Relaxed structures from a DFT study of these cases:
- an N dangling bond (backed by three Ga) with O in place of the N near the interface of SiO2 on the polar faces of GaN
- an N dangling bond (backed by three Ga) near the interface of SiO2 on the polar faces of GaN

They can include metastable forms and reference structures, such as a clean host or a free molecule. Learned potentials proposed many of the starting structures, and made any amorphous part.

A periodic cell (Ga79H5N74O74Si33), relaxed in r2SCAN:
265
Lattice="11.4786 0 0 -0.4415 11.4701 0 0.483 -0.349 25.1699" pbc="T T T"
N 2.306 8.86 0.439
N 8.455 7.212 0.514
N 4.598 11.142 0.606
N 9.364 4.178 0.697
N 6.256 4.866 0.747
N 3.226 5.737 0.716
N 0.118 6.486 0.719
N 5.41 8.017 0.692
N 1.007 3.472 0.846
N 10.704 9.571 0.827
N 7.716 10.381 0.848
N 1.874 0.467 0.851
N 10.287 1.2 0.903
N 4.121 2.721 0.964
O 7.192 1.949 1.077
Ga 4.077 9.364 1.218
Ga 8.012 5.442 1.271
Ga 1.883 7.069 1.266
Ga 10.251 7.741 1.256
Ga 7.195 8.564 1.327
Ga 1.025 10.093 1.321
Ga 6.755 0.137 1.373
Ga 3.706 0.89 1.354
Ga 2.764 3.998 1.431
Ga 11.116 4.744 1.358
Ga 5.002 6.204 1.37
Ga 0.548 1.71 1.498
Ga 8.973 2.447 1.456
Ga 9.451 10.897 1.5
Ga 5.867 3.203 1.556
N 1.896 7.052 3.249
N 10.247 7.781 3.245
N 4.087 9.326 3.219
N 6.746 0.124 3.343
N 3.671 0.897 3.334
N 11.141 4.729 3.317
N 8.055 5.502 3.26
N 4.984 6.261 3.312
N 7.187 8.544 3.279
N 1.016 10.074 3.283
N 0.576 1.682 3.418
N 8.955 2.448 3.404
N 2.761 3.982 3.365
N 9.414 10.852 3.422
N 5.855 3.203 3.462
Ga 3.213 5.775 3.947
Ga 0.117 6.528 3.904
Ga 8.503 7.268 3.939
Ga 5.409 8.057 3.921
Ga 2.345 8.821 3.931
Ga 1.905 0.381 3.967
Ga 10.286 1.175 4.035
Ga 7.186 1.905 4.002
Ga 4.072 2.684 4.013
Ga 0.994 3.48 3.996
Ga 9.373 4.25 3.973
Ga 6.312 5.008 3.992
Ga 10.738 9.545 3.95
Ga 7.629 10.323 3.973
Ga 4.54 11.086 3.961
N 1.89 0.382 5.921
N 7.17 1.917 5.944
N 0.993 3.464 5.928
N 9.367 4.249 5.922
N 6.301 5.007 5.937
N 3.225 5.764 5.894
N 0.124 6.523 5.877
N 8.501 7.279 5.902
N 5.421 8.052 5.895
N 2.347 8.83 5.894
N 10.744 9.558 5.904
N 7.631 10.325 5.929
N 4.541 11.092 5.926
N 10.283 1.164 5.979
N 4.07 2.694 5.96
Ga 8.933 2.454 6.541
Ga 11.145 4.734 6.535
Ga 1.903 7.04 6.505
Ga 10.267 7.791 6.539
Ga 6.751 0.131 6.571
Ga 3.646 0.892 6.561
Ga 0.592 1.674 6.572
Ga 5.855 3.217 6.557
Ga 2.745 3.997 6.561
Ga 8.051 5.513 6.599
Ga 4.979 6.275 6.576
Ga 7.183 8.549 6.572
Ga 4.109 9.313 6.574
Ga 1.012 10.081 6.578
Ga 9.411 10.819 6.551
N 1.927 7.043 8.434
N 6.761 0.135 8.529
N 3.64 0.898 8.513
N 0.604 1.666 8.528
N 8.918 2.451 8.47
N 5.841 3.225 8.506
N 2.715 4.009 8.501
N 11.139 4.712 8.479
N 4.985 6.271 8.54
N 10.26 7.795 8.494
N 7.194 8.554 8.539
N 4.125 9.312 8.549
N 9.431 10.807 8.501
N 8.03 5.507 8.562
N 1.014 10.089 8.556
Ga 10.265 1.171 9.021
Ga 0.158 6.519 9.004
Ga 7.161 1.945 9.136
Ga 4.047 2.726 9.068
Ga 9.37 4.217 9.134
Ga 2.333 8.792 9.146
Ga 4.543 11.128 9.131
Ga 1.905 0.393 9.234
Ga 0.974 3.457 9.192
Ga 6.261 4.981 9.242
Ga 3.211 5.771 9.182
Ga 8.509 7.282 9.204
Ga 5.457 8.025 9.211
Ga 10.745 9.54 9.211
Ga 7.671 10.338 9.173
N 10.23 1.182 10.898
N 0.224 6.52 10.869
N 3.984 2.757 10.952
N 7.122 1.953 11.085
N 9.354 4.203 11.074
N 3.224 5.764 11.106
N 2.371 8.796 11.096
N 7.738 10.364 11.121
N 4.532 11.148 11.115
N 0.898 3.428 11.216
N 8.508 7.268 11.181
N 5.483 8.049 11.233
N 1.926 0.404 11.291
N 6.213 4.953 11.255
N 10.789 9.484 11.253
Ga 4.126 9.338 11.489
Ga 11.104 4.841 11.608
Ga 6.797 0.157 11.707
Ga 3.745 1.046 11.746
Ga 0.431 1.571 11.711
Ga 8.919 2.413 11.672
Ga 5.717 3.117 11.73
Ga 10.348 7.593 11.675
Ga 9.535 10.905 11.684
Ga 2.717 3.997 11.798
Ga 8.014 5.447 11.772
Ga 1.892 6.997 11.792
Ga 7.269 8.616 11.894
Ga 1.093 10.031 11.923
Ga 4.912 6.265 11.962
O 10.63 6.042 13.059
O 10.96 0.326 13.191
O 4.88 2.042 13.211
H 2.732 3.938 13.323
H 1.677 6.932 13.3
O 6.647 -0.161 13.449
O 8.936 1.989 13.436
O 8.178 5.309 13.563
O 7.405 8.937 13.688
O 1.468 9.77 13.669
O 4.806 6.37 13.788
Si 9.601 5.58 14.245
Si 9.823 0.927 14.259
Si 7.074 10.357 14.409
Si 4.961 2.426 14.814
O 8.5 11.12 14.755
O 6.061 3.639 14.87
O 3.177 8.085 14.903
Si 2.391 9.498 14.946
O 10.135 4.247 14.962
O 3.547 10.651 14.96
Si 3.939 6.674 15.118
O 3.512 2.916 15.338
O 2.82 5.491 15.321
O 9.627 6.83 15.275
O 10.584 1.68 15.471
O 5.438 1.203 15.746
O 0.981 3.507 15.674
O 6.102 10.239 15.716
Si 10.894 3.207 15.934
Si 2.492 4.028 15.929
O 7.375 5.841 16.032
Si 4.74 11.084 15.979
Si 6.78 4.314 16.161
O 1.541 9.562 16.308
Si 8.523 6.946 16.438
O 4.793 6.787 16.533
O 7.906 3.293 16.701
O 8.187 8.524 16.654
O 10.501 9.873 16.854
O 5.624 4.442 17.297
O 10.354 3.356 17.472
O 2.616 4.117 17.515
Si 0.494 9.588 17.509
Si 9.021 9.652 17.486
O 4.229 10.807 17.488
O 8.109 10.976 17.677
Si 5.273 5.935 17.851
O 9.121 6.473 17.866
Si 8.822 3.204 18.045
O 0.516 8.162 18.3
O 0.912 10.787 18.536
O 6.604 6.432 18.683
O 8.578 1.82 18.825
Si 2.746 4.87 18.919
O 4.062 5.824 18.911
Si 4.875 -0.175 19.019
Si 8.009 0.319 18.988
O 9.373 9.195 19.009
O 6.418 0.281 19.139
O 8.356 4.364 19.088
Si 8.138 5.973 19.059
O 1.458 5.805 19.21
O 3.984 1.159 19.278
Si 0.987 7.304 19.596
O 2.906 3.661 19.958
O 4.029 10.048 20.001
Si 1.192 -0.137 20.062
O 2.261 8.059 20.241
O 1.629 1.409 20.266
Si 3.113 2.099 20.282
O 8.145 11.08 20.335
Si 9.427 10.103 20.36
O 8.599 6.622 20.456
O 10.694 11.094 20.487
O 11.23 7.142 20.654
Si 2.873 9.386 20.941
O 1.691 10.485 21.061
Si 9.766 7.366 21.299
O 9.467 8.951 21.479
O 3.928 2.182 21.671
O 5.332 0.027 22.32
O 3.251 8.935 22.463
Si 4.809 1.462 22.799
O 9.659 6.756 22.823
O 5.726 8.976 23.43
O 4.947 4.482 23.511
O 1.136 7.639 23.505
O 6.016 2.217 23.571
O 9.795 2.237 23.579
O 8.359 4.413 23.625
O 11.058 4.6 23.552
O 2.339 5.033 23.562
O 1.11 1.184 23.736
O 6.975 6.575 23.653
O 7.796 -0.232 23.812
O 4.275 6.916 23.802
O 8.326 8.642 23.845
Si 2.299 8.699 23.776
O 9.919 10.649 23.824
Ga 5.614 10.727 23.773
Ga 0.774 5.894 23.927
Si 8.528 7.055 23.941
O 1.634 10.19 23.875
O 3.687 1.02 23.953
Si 9.786 3.764 24.034
Ga 6.616 3.948 23.966
Ga 10.84 0.896 24.093
Si 3.79 5.38 24.087
Si 5.736 7.565 24.088
Si 8.447 10.18 24.243
Si 2.299 0.27 24.258
H 1.498 3.068 24.991
H 11.131 9.345 24.981
H 4.7 2.392 25.118

A periodic cell (Ga79H5N74O74Si33, charge +2), relaxed in r2SCAN:
265
Lattice="11.4786 0 0 -0.4415 11.4701 0 0.483 -0.349 25.1699" pbc="T T T"
N 2.311 8.852 0.436
N 8.46 7.207 0.517
N 4.603 11.136 0.61
N 9.37 4.173 0.701
N 6.263 4.865 0.749
N 3.234 5.731 0.72
N 0.123 6.479 0.718
N 5.414 8.012 0.691
N 1.013 3.467 0.85
N 10.709 9.563 0.832
N 1.883 0.46 0.851
N 10.295 1.192 0.905
N 7.722 10.374 0.855
N 4.123 2.714 0.958
O 7.195 1.945 1.08
Ga 4.08 9.356 1.214
Ga 8.022 5.439 1.27
Ga 1.886 7.063 1.26
Ga 10.256 7.734 1.251
Ga 7.201 8.558 1.323
Ga 1.03 10.085 1.316
Ga 6.764 0.131 1.371
Ga 3.711 0.881 1.353
Ga 8.98 2.439 1.448
Ga 2.768 3.993 1.431
Ga 11.122 4.738 1.355
Ga 5.008 6.203 1.371
Ga 0.554 1.703 1.493
Ga 5.871 3.198 1.55
Ga 9.459 10.89 1.498
N 10.253 7.774 3.249
N 4.092 9.32 3.222
N 6.751 0.119 3.345
N 3.676 0.892 3.336
N 11.147 4.724 3.322
N 8.06 5.496 3.266
N 4.99 6.256 3.317
N 1.901 7.046 3.252
N 7.192 8.537 3.282
N 1.022 10.068 3.285
N 0.582 1.677 3.421
N 8.961 2.442 3.405
N 2.767 3.976 3.369
N 9.42 10.846 3.425
N 5.859 3.199 3.461
Ga 3.218 5.769 3.946
Ga 0.124 6.522 3.902
Ga 8.509 7.262 3.939
Ga 5.415 8.052 3.921
Ga 2.351 8.815 3.93
Ga 10.745 9.537 3.948
Ga 1.911 0.373 3.965
Ga 10.292 1.168 4.032
Ga 7.193 1.898 3.997
Ga 4.078 2.677 4.011
Ga 1 3.472 3.994
Ga 9.38 4.242 3.971
Ga 6.318 5.001 3.992
Ga 7.635 10.315 3.971
Ga 4.546 11.079 3.959
N 1.892 0.38 5.924
N 7.173 1.914 5.944
N 0.997 3.462 5.934
N 9.372 4.247 5.926
N 6.304 5.004 5.941
N 3.228 5.761 5.902
N 0.128 6.521 5.884
N 8.505 7.276 5.908
N 5.425 8.049 5.9
N 2.35 8.827 5.899
N 10.747 9.555 5.907
N 7.634 10.321 5.93
N 4.543 11.089 5.927
N 10.287 1.162 5.98
N 4.073 2.692 5.964
Ga 8.936 2.451 6.542
Ga 11.149 4.732 6.537
Ga 1.906 7.04 6.507
Ga 10.269 7.791 6.541
Ga 6.753 0.129 6.571
Ga 3.649 0.889 6.562
Ga 0.594 1.671 6.574
Ga 5.859 3.214 6.558
Ga 2.75 3.994 6.562
Ga 8.053 5.511 6.601
Ga 4.983 6.275 6.578
Ga 7.185 8.548 6.575
Ga 4.112 9.312 6.576
Ga 1.013 10.081 6.582
Ga 9.411 10.818 6.552
N 1.928 7.042 8.445
N 6.763 0.132 8.53
N 3.64 0.895 8.515
N 0.606 1.665 8.532
N 8.918 2.449 8.471
N 5.842 3.222 8.507
N 2.714 4.007 8.512
N 11.141 4.712 8.487
N 4.986 6.267 8.547
N 10.262 7.793 8.5
N 7.196 8.551 8.542
N 9.433 10.804 8.502
N 8.031 5.505 8.565
N 4.127 9.31 8.553
N 1.015 10.088 8.563
Ga 10.268 1.166 9.026
Ga 0.158 6.515 9.007
Ga 7.164 1.939 9.141
Ga 4.053 2.715 9.07
Ga 9.371 4.212 9.14
Ga 4.545 11.125 9.138
Ga 1.906 0.393 9.247
Ga 0.973 3.448 9.202
Ga 6.264 4.974 9.248
Ga 3.215 5.766 9.179
Ga 8.511 7.279 9.211
Ga 5.46 8.024 9.22
Ga 2.338 8.796 9.151
Ga 10.746 9.54 9.223
Ga 7.674 10.335 9.179
N 10.226 1.184 10.901
N 0.222 6.525 10.877
N 3.978 2.761 10.955
N 7.119 1.953 11.087
N 9.356 4.203 11.076
N 3.221 5.767 11.12
N 2.375 8.802 11.105
N 7.736 10.362 11.125
N 4.53 11.152 11.116
N 0.891 3.429 11.234
N 8.508 7.267 11.183
N 5.481 8.05 11.236
N 1.924 0.41 11.298
N 6.213 4.949 11.256
N 10.785 9.486 11.258
Ga 4.131 9.347 11.512
Ga 11.097 4.847 11.63
Ga 6.794 0.159 11.718
Ga 0.418 1.562 11.742
Ga 8.913 2.413 11.683
Ga 5.716 3.116 11.746
Ga 10.34 7.6 11.698
Ga 9.527 10.908 11.697
Ga 3.745 1.046 11.766
Ga 2.715 3.994 11.789
Ga 8.011 5.45 11.78
Ga 1.89 7.013 11.772
Ga 7.266 8.615 11.905
Ga 1.084 10.042 11.935
Ga 4.925 6.271 11.973
O 10.631 6.057 13.065
O 10.963 0.34 13.191
O 4.879 2.031 13.203
H 2.729 3.953 13.323
H 1.664 6.93 13.294
O 8.919 1.974 13.437
O 6.192 11.274 13.447
O 8.185 5.3 13.56
O 7.401 8.917 13.693
O 1.443 9.76 13.673
O 4.815 6.363 13.788
Si 9.814 0.924 14.27
Si 9.602 5.578 14.259
Si 7.07 10.337 14.42
O 8.501 11.101 14.735
Si 4.957 2.416 14.817
O 6.053 3.63 14.863
O 10.148 4.236 14.94
O 3.14 8.055 14.854
Si 2.375 9.483 14.947
O 3.548 10.618 14.946
Si 3.925 6.66 15.109
O 3.498 2.904 15.313
O 2.804 5.467 15.263
O 9.624 6.824 15.283
O 10.567 1.674 15.48
O 5.422 1.184 15.737
O 0.975 3.485 15.677
O 6.097 10.227 15.721
Si 10.885 3.201 15.942
Si 2.482 4.014 15.919
O 7.362 5.842 16.019
Si 4.728 11.064 15.98
Si 6.771 4.313 16.158
O 1.54 9.54 16.31
Si 8.51 6.945 16.443
O 4.756 6.777 16.528
O 8.178 8.523 16.646
O 7.899 3.295 16.693
O 10.497 9.859 16.845
O 5.609 4.443 17.286
O 10.341 3.365 17.471
O 2.626 4.15 17.496
Si 0.484 9.573 17.51
Si 9.017 9.646 17.484
O 4.207 10.788 17.482
O 8.109 10.974 17.666
Si 5.261 5.933 17.852
O 9.108 6.469 17.867
Si 8.809 3.204 18.045
O 0.51 8.148 18.297
O 0.902 10.771 18.535
O 6.594 6.435 18.672
O 8.568 1.817 18.816
Si 2.74 4.877 18.918
O 4.057 5.828 18.919
Si 4.865 -0.18 19.009
Si 8 0.315 18.976
O 9.366 9.188 19.005
O 6.407 0.277 19.116
O 8.335 4.361 19.086
Si 8.124 5.97 19.061
O 1.451 5.801 19.22
O 3.973 1.154 19.263
Si 0.977 7.3 19.6
O 2.901 3.652 19.938
O 4.024 10.058 20.013
Si 1.173 -0.144 20.056
O 1.604 1.406 20.244
Si 3.087 2.089 20.254
O 2.248 8.061 20.252
O 8.128 11.075 20.326
Si 9.409 10.097 20.355
O 8.585 6.614 20.461
O 10.68 11.084 20.491
O 11.219 7.144 20.657
Si 2.858 9.391 20.936
O 1.683 10.496 21.066
Si 9.754 7.366 21.293
O 9.441 8.948 21.48
O 3.887 2.155 21.662
O 5.419 0.063 22.306
O 3.248 8.962 22.47
Si 4.788 1.463 22.774
O 9.665 6.758 22.825
O 5.712 8.971 23.43
O 4.954 4.471 23.508
O 1.148 7.619 23.499
O 9.785 2.221 23.599
O 5.981 2.251 23.551
O 8.377 4.416 23.623
O 11.072 4.579 23.554
O 2.342 5.007 23.572
O 1.121 1.188 23.747
O 6.977 6.559 23.658
O 7.795 -0.231 23.835
O 4.287 6.895 23.79
Si 2.291 8.695 23.77
O 9.923 10.637 23.831
Ga 5.617 10.716 23.788
O 3.709 0.951 23.931
Ga 0.777 5.88 23.915
Si 8.533 7.049 23.938
O 8.304 8.635 23.854
O 1.597 10.172 23.89
Si 9.797 3.753 24.035
Ga 6.639 3.991 23.963
Ga 10.848 0.886 24.083
Si 3.788 5.37 24.091
Si 5.741 7.558 24.084
Si 8.451 10.173 24.246
Si 2.295 0.25 24.256
H 1.503 3.064 24.995
H 11.137 9.338 24.985
H 4.7 2.386 25.113

A periodic cell (Ga79H5N74O74Si33, charge +1, net moment 1 μB), relaxed in r2SCAN:
265
Lattice="11.4786 0 0 -0.4415 11.4701 0 0.483 -0.349 25.1699" pbc="T T T"
N 2.309 8.86 0.435
N 8.458 7.216 0.515
N 4.602 11.144 0.61
N 9.368 4.181 0.696
N 6.261 4.872 0.747
N 3.233 5.737 0.718
N 0.121 6.487 0.717
N 5.412 8.02 0.691
N 1.881 0.467 0.85
N 1.01 3.473 0.849
N 10.707 9.572 0.83
N 10.291 1.201 0.903
N 7.72 10.384 0.851
N 4.122 2.72 0.957
O 7.193 1.953 1.072
Ga 4.078 9.363 1.221
Ga 8.021 5.447 1.275
Ga 1.885 7.07 1.266
Ga 10.255 7.743 1.256
Ga 7.199 8.567 1.329
Ga 1.027 10.093 1.322
Ga 6.763 0.139 1.379
Ga 3.708 0.889 1.361
Ga 2.765 3.998 1.435
Ga 11.12 4.745 1.36
Ga 5.006 6.21 1.375
Ga 0.551 1.711 1.499
Ga 8.977 2.448 1.453
Ga 9.456 10.898 1.502
Ga 5.869 3.205 1.553
N 10.251 7.782 3.247
N 4.091 9.327 3.221
N 6.749 0.127 3.345
N 3.674 0.899 3.337
N 11.145 4.731 3.32
N 8.058 5.503 3.263
N 4.988 6.263 3.315
N 1.9 7.053 3.251
N 7.19 8.546 3.281
N 1.021 10.076 3.284
N 0.58 1.684 3.42
N 8.959 2.45 3.403
N 2.765 3.983 3.369
N 9.418 10.854 3.424
N 5.858 3.206 3.459
Ga 3.216 5.777 3.948
Ga 0.12 6.53 3.904
Ga 8.506 7.271 3.94
Ga 5.413 8.059 3.924
Ga 2.349 8.823 3.932
Ga 1.908 0.383 3.969
Ga 10.289 1.177 4.035
Ga 7.19 1.908 4.002
Ga 4.076 2.686 4.015
Ga 0.997 3.481 3.997
Ga 9.377 4.251 3.973
Ga 6.316 5.01 3.994
Ga 10.741 9.546 3.951
Ga 7.633 10.325 3.975
Ga 4.544 11.088 3.963
N 1.894 0.384 5.924
N 7.174 1.919 5.945
N 0.998 3.465 5.934
N 9.372 4.25 5.925
N 6.305 5.008 5.94
N 3.229 5.765 5.9
N 0.128 6.524 5.882
N 8.505 7.28 5.905
N 5.425 8.053 5.899
N 2.351 8.831 5.899
N 10.748 9.559 5.906
N 7.635 10.326 5.931
N 4.545 11.094 5.928
N 10.287 1.166 5.98
N 4.075 2.696 5.964
Ga 8.938 2.454 6.542
Ga 11.149 4.735 6.534
Ga 1.906 7.042 6.504
Ga 10.27 7.794 6.538
Ga 6.756 0.133 6.571
Ga 3.65 0.893 6.562
Ga 0.595 1.674 6.572
Ga 5.861 3.217 6.558
Ga 2.75 3.997 6.559
Ga 8.055 5.514 6.6
Ga 4.984 6.277 6.576
Ga 7.188 8.551 6.573
Ga 4.114 9.315 6.574
Ga 1.014 10.084 6.578
Ga 9.413 10.821 6.551
N 1.929 7.045 8.444
N 6.766 0.136 8.53
N 3.643 0.898 8.515
N 0.608 1.667 8.531
N 8.922 2.452 8.471
N 5.846 3.225 8.507
N 2.718 4.009 8.509
N 11.143 4.714 8.486
N 4.987 6.271 8.548
N 10.264 7.796 8.497
N 7.198 8.555 8.54
N 9.435 10.809 8.501
N 8.034 5.508 8.564
N 4.129 9.314 8.552
N 1.017 10.092 8.559
Ga 10.268 1.171 9.023
Ga 0.155 6.521 8.997
Ga 7.166 1.944 9.138
Ga 4.055 2.722 9.065
Ga 9.372 4.216 9.136
Ga 2.338 8.802 9.14
Ga 4.549 11.131 9.133
Ga 1.909 0.397 9.238
Ga 0.975 3.454 9.193
Ga 6.267 4.979 9.244
Ga 3.214 5.77 9.17
Ga 8.511 7.283 9.204
Ga 5.463 8.028 9.214
Ga 10.746 9.544 9.212
Ga 7.674 10.339 9.174
N 10.233 1.183 10.9
N 0.227 6.523 10.872
N 3.99 2.756 10.951
N 7.127 1.954 11.087
N 9.362 4.204 11.076
N 3.23 5.762 11.118
N 2.378 8.804 11.098
N 7.741 10.364 11.123
N 4.537 11.15 11.115
N 0.903 3.428 11.227
N 8.512 7.267 11.181
N 5.487 8.048 11.234
N 1.931 0.408 11.296
N 6.219 4.951 11.255
N 10.791 9.486 11.253
Ga 4.138 9.344 11.497
Ga 11.105 4.839 11.617
Ga 6.803 0.158 11.711
Ga 0.429 1.565 11.725
Ga 8.922 2.413 11.676
Ga 5.725 3.115 11.735
Ga 1.898 7.012 11.74
Ga 10.345 7.602 11.68
Ga 9.535 10.907 11.688
Ga 3.752 1.044 11.754
Ga 2.723 3.986 11.783
Ga 8.02 5.447 11.772
Ga 7.274 8.616 11.896
Ga 1.089 10.041 11.924
Ga 4.934 6.267 11.965
O 10.651 6.05 13.065
O 10.965 0.33 13.193
O 4.88 2.035 13.206
H 2.751 3.937 13.316
H 1.691 6.929 13.275
O 6.64 -0.178 13.448
O 8.931 1.98 13.436
O 8.194 5.307 13.558
O 7.404 8.924 13.689
O 1.445 9.75 13.667
O 4.822 6.358 13.786
Si 9.613 5.578 14.248
Si 9.82 0.922 14.262
Si 7.073 10.344 14.41
O 8.501 11.107 14.744
Si 4.96 2.416 14.813
O 6.058 3.63 14.866
O 10.15 4.239 14.948
O 3.149 8.055 14.852
Si 2.378 9.48 14.938
O 3.545 10.621 14.948
Si 3.931 6.657 15.101
O 3.507 2.909 15.325
O 2.802 5.473 15.261
O 9.632 6.823 15.279
O 10.572 1.672 15.479
O 5.422 1.186 15.74
O 0.98 3.484 15.675
O 6.099 10.227 15.715
Si 10.89 3.199 15.937
Si 2.485 4.021 15.914
O 7.366 5.844 16.02
Si 4.732 11.065 15.973
Si 6.776 4.315 16.156
O 1.542 9.531 16.305
Si 8.517 6.944 16.435
O 4.76 6.775 16.525
O 8.183 8.522 16.643
O 7.905 3.297 16.693
O 10.5 9.862 16.845
O 5.617 4.443 17.289
O 10.348 3.361 17.471
O 2.622 4.16 17.493
Si 0.489 9.571 17.505
Si 9.018 9.648 17.478
O 4.216 10.785 17.48
O 8.11 10.975 17.665
Si 5.265 5.935 17.848
O 9.113 6.471 17.862
Si 8.816 3.206 18.042
O 0.509 8.148 18.297
O 0.911 10.77 18.529
O 6.598 6.437 18.671
O 8.571 1.82 18.815
Si 2.745 4.881 18.915
O 4.064 5.83 18.918
Si 4.869 -0.181 19.005
Si 8.004 0.318 18.974
O 9.364 9.19 19.001
O 6.41 0.28 19.117
O 8.343 4.364 19.084
Si 8.13 5.973 19.056
O 1.457 5.805 19.225
O 3.976 1.154 19.255
Si 0.979 7.304 19.601
O 2.907 3.654 19.932
Si 1.179 -0.142 20.047
O 4.028 10.059 20.012
O 1.607 1.409 20.23
Si 3.091 2.09 20.247
O 2.249 8.068 20.248
O 8.133 11.079 20.323
Si 9.413 10.099 20.35
O 8.59 6.618 20.456
O 10.685 11.085 20.478
O 11.221 7.145 20.656
Si 2.862 9.395 20.939
O 1.689 10.503 21.061
Si 9.756 7.368 21.295
O 9.448 8.951 21.475
O 3.89 2.154 21.653
O 5.414 0.063 22.312
O 3.248 8.963 22.47
Si 4.786 1.465 22.774
O 9.659 6.764 22.825
O 5.711 8.977 23.428
O 5.981 2.259 23.54
O 4.95 4.474 23.505
O 11.067 4.595 23.548
O 1.148 7.628 23.496
O 9.793 2.233 23.586
O 8.374 4.418 23.613
O 2.342 5.016 23.568
O 1.118 1.192 23.74
O 6.977 6.568 23.658
O 7.794 -0.224 23.824
O 4.288 6.899 23.788
O 8.307 8.646 23.847
Si 2.292 8.702 23.775
O 9.919 10.649 23.823
Ga 5.617 10.721 23.797
O 3.702 0.968 23.929
Ga 0.777 5.888 23.923
Si 8.531 7.062 23.942
O 1.604 10.182 23.882
Si 9.796 3.762 24.033
Ga 6.637 4.001 23.97
Ga 10.846 0.895 24.09
Si 3.787 5.375 24.094
Si 5.739 7.566 24.088
Si 8.449 10.184 24.246
Si 2.293 0.259 24.259
H 1.501 3.07 24.995
H 11.135 9.348 24.983
H 4.695 2.392 25.112
